Relaxed point defects in CrTi4C5 (I4/m)

Each is one defect in a periodic cell, named by the atoms that it adds and removes. Nearby atoms may have rearranged, and its site needn't be the most stable one. Unless it was free, the lattice is the bulk crystal's, which may come from another functional.

Cu in place of one Ti atom (C40Cr8CuTi31, net moment 0.1 μB), relaxed in r2SCAN:
80
Lattice="0 0 8.6063 -6.7676 6.7676 0 -6.7676 -6.7676 0" pbc="T T T"
C -7.451 -4.766 -0.001
Cu -5.43 -4.069 0
C -10.151 -3.376 0.003
Ti -10.804 -1.374 0.003
Ti -4.078 -1.393 0.003
C -8.788 -0.678 0.001
C -2.032 -0.691 0.001
Cr -6.796 0.042 0
C -11.536 0.678 0.001
C -4.746 0.693 0.001
Ti -2.725 1.346 0.002
Ti -9.525 1.381 0.003
Ti -7.418 -4.746 2.127
C -8.119 -2.706 2.142
Ti -6.096 -2.027 2.132
C -4.073 -1.376 2.148
C -13.53 0.004 2.141
C -6.771 0.007 2.15
Ti -11.513 0.669 2.144
C -9.481 1.374 2.15
C -2.698 1.363 2.15
C -8.128 4.07 2.147
Ti -6.093 4.744 2.149
C -5.376 -4.06 2.172
Cr -10.141 -3.389 2.152
Cr -3.398 -3.386 2.165
C -10.829 -1.367 2.151
Ti -8.789 -0.663 2.152
Ti -2.024 -0.67 2.151
Ti -4.747 0.668 2.155
Ti -7.439 2.03 2.151
C -5.4 2.7 2.152
Cr -6.761 -6.762 4.301
C -7.444 -4.751 4.301
Ti -5.408 -4.051 4.3
C -10.144 -3.386 4.302
C -3.385 -3.382 4.304
Ti -8.12 -2.721 4.299
C -6.084 -2.014 4.303
Ti -10.812 -1.36 4.308
Ti -4.054 -1.361 4.307
C -8.783 -0.683 4.304
C -2.016 -0.682 4.304
Cr -6.77 0 4.302
C -11.518 0.682 4.305
C -4.749 0.682 4.304
Ti -9.488 1.363 4.307
Ti -2.709 1.358 4.306
C -7.453 2.022 4.302
Ti -5.403 2.718 4.3
Ti -8.127 4.055 4.299
C -6.079 4.751 4.302
C -5.38 -4.062 6.431
Cr -3.397 -3.385 6.446
Ti -7.44 2.029 6.447
C -6.763 -6.764 6.466
Ti -7.419 -4.745 6.471
Cr -10.141 -3.391 6.452
C -8.12 -2.706 6.462
Ti -6.097 -2.028 6.467
C -10.828 -1.366 6.458
C -4.074 -1.376 6.461
Ti -8.79 -0.664 6.462
Ti -2.024 -0.67 6.462
C -6.771 0.007 6.458
Ti -11.515 0.671 6.47
Ti -4.748 0.668 6.458
C -9.481 1.373 6.46
C -2.699 1.363 6.458
C -5.4 2.701 6.452
C -8.127 4.071 6.457
Ti -6.095 4.744 6.451
C -3.406 -3.39 8.603
Ti -8.099 -2.725 8.604
C -6.092 -1.999 8.605
Cr -13.53 -0.002 8.605
C -7.457 2.021 8.605
Ti -5.405 2.717 8.602
Ti -8.127 4.056 8.604
C -6.087 4.735 8.605

Cu in place of one Cr atom (C40Cr7CuTi32, net moment 1.8 μB), relaxed in r2SCAN:
80
Lattice="0 0 8.6063 -6.7676 6.7676 0 -6.7676 -6.7676 0" pbc="T T T"
C -6.083 -2.015 -0.001
Ti -10.834 -1.352 0.002
Ti -4.07 -1.374 0.003
C -8.783 -0.685 0.001
C -2.056 -0.697 0.001
Cr -6.768 0 0
Cu 0 0 0
C -11.479 0.697 0.001
C -4.753 0.685 0.001
Ti -9.466 1.374 0.003
Ti -2.701 1.352 0.002
C -7.453 2.015 -0.001
C -3.384 3.384 0.001
Ti -7.435 -4.748 2.146
C -5.405 -4.069 2.149
Cr -3.384 -3.384 2.144
Cr -3.384 3.384 2.139
C -8.13 4.069 2.149
Ti -6.1 4.748 2.146
C -8.138 -2.699 2.15
Ti -6.105 -2.024 2.151
C -10.839 -1.362 2.151
C -4.072 -1.369 2.153
Ti -8.792 -0.662 2.157
Ti -2.021 -0.668 2.151
C -6.768 0 2.157
C 0 0 2.231
Ti -11.515 0.668 2.151
Ti -4.743 0.662 2.157
C -9.463 1.369 2.153
C -2.697 1.362 2.151
Ti -7.43 2.024 2.151
C -5.397 2.699 2.15
C -7.453 -4.751 4.302
Ti -5.407 -4.049 4.3
C -3.384 -3.384 4.303
Ti -8.132 -2.72 4.301
C -6.086 -2.021 4.303
Ti -10.817 -1.361 4.306
Ti -4.047 -1.364 4.306
C -8.789 -0.682 4.304
C -2.017 -0.685 4.304
Cr -6.768 0 4.303
Cr 0 0 4.303
C -11.518 0.685 4.304
C -4.747 0.682 4.304
Ti -9.488 1.364 4.306
Ti -2.718 1.361 4.306
C -7.449 2.021 4.303
Ti -5.403 2.72 4.301
C -3.384 3.384 4.303
Ti -8.128 4.049 4.3
C -6.082 4.751 4.302
Ti -6.106 -2.025 6.449
C -6.768 0 6.449
C 0 0 6.376
Ti -7.43 2.025 6.449
Ti -7.435 -4.747 6.455
C -5.406 -4.071 6.456
Cr -3.384 -3.384 6.467
C -8.137 -2.696 6.453
C -10.837 -1.362 6.457
C -4.069 -1.37 6.456
Ti -8.792 -0.663 6.456
Ti -2.02 -0.667 6.46
Ti -11.516 0.667 6.46
Ti -4.743 0.663 6.456
C -9.466 1.37 6.456
C -2.698 1.362 6.457
C -5.399 2.696 6.453
Cr -3.384 3.384 6.463
C -8.129 4.071 6.456
Ti -6.1 4.747 6.455
C -7.465 -4.712 8.605
Ti -5.415 -4.066 8.604
C -3.384 -3.384 8.605
Ti -8.142 -2.698 8.603
Ti -5.393 2.698 8.603
Ti -8.12 4.066 8.604
C -6.07 4.712 8.605

Cu in place of one C atom (C39Cr8CuTi32), relaxed in r2SCAN:
80
Lattice="0 0 8.6063 -6.7676 6.7676 0 -6.7676 -6.7676 0" pbc="T T T"
Ti -5.414 -4.063 0.001
Ti -10.831 -1.355 0.006
Ti -2.704 1.355 0.006
Ti -8.121 4.063 0.001
Ti -7.499 -4.559 2.148
Cr -3.384 -3.384 2.149
C -8.144 -2.679 2.15
C -5.391 2.679 2.15
Ti -6.036 4.559 2.148
C -5.412 -4.074 2.151
Ti -6.105 -2.005 2.151
C -10.842 -1.356 2.152
C -4.088 -1.377 2.154
Ti -8.773 -0.663 2.153
Ti -2.209 -0.732 2.155
C -6.768 0 2.152
Cu 0 0 2.152
Ti -11.327 0.732 2.155
Ti -4.762 0.663 2.153
C -9.447 1.377 2.154
C -2.693 1.356 2.152
Ti -7.43 2.005 2.151
Cr -3.384 3.384 2.154
C -8.123 4.074 2.151
C -7.444 -4.771 4.305
Ti -5.412 -4.064 4.297
C -3.384 -3.384 4.312
Ti -8.138 -2.697 4.325
C -6.082 -2.014 4.307
Ti -10.831 -1.354 4.303
Ti -4.071 -1.371 4.332
C -8.78 -0.686 4.309
C -1.999 -0.678 4.309
Cr -6.768 0 4.309
C -11.536 0.678 4.309
C -4.755 0.686 4.309
Ti -9.464 1.371 4.332
Ti -2.705 1.354 4.303
C -7.453 2.014 4.307
Ti -5.397 2.697 4.325
C -3.384 3.384 4.31
Ti -8.123 4.064 4.297
C -6.092 4.771 4.305
Cr 0 0 4.541
Ti -7.445 -4.713 6.452
C -5.399 -4.059 6.454
Cr -3.384 -3.384 6.459
C -8.13 -2.7 6.452
Ti -6.104 -2.025 6.452
C -10.827 -1.369 6.455
C -4.068 -1.362 6.457
Ti -8.793 -0.664 6.458
Ti -2.055 -0.677 6.457
C -6.768 0 6.455
C 0 0 6.455
Ti -11.481 0.677 6.457
Ti -4.742 0.664 6.458
C -9.468 1.362 6.457
C -2.708 1.369 6.455
Ti -7.431 2.025 6.452
C -5.405 2.7 6.452
Cr -3.384 3.384 6.451
C -8.136 4.059 6.454
Ti -6.09 4.713 6.452
Cr 0 0 8.368
C -7.445 -4.768 8.601
C -3.384 -3.384 8.599
Ti -8.139 -2.696 8.577
C -6.082 -2.013 8.6
Ti -4.071 -1.371 8.584
C -8.781 -0.685 8.602
C -1.997 -0.676 8.604
Cr -6.768 0 8.6
C -11.539 0.676 8.604
C -4.754 0.685 8.602
Ti -9.464 1.371 8.584
C -7.453 2.013 8.6
Ti -5.397 2.696 8.577
C -3.384 3.384 8.597
C -6.09 4.768 8.601
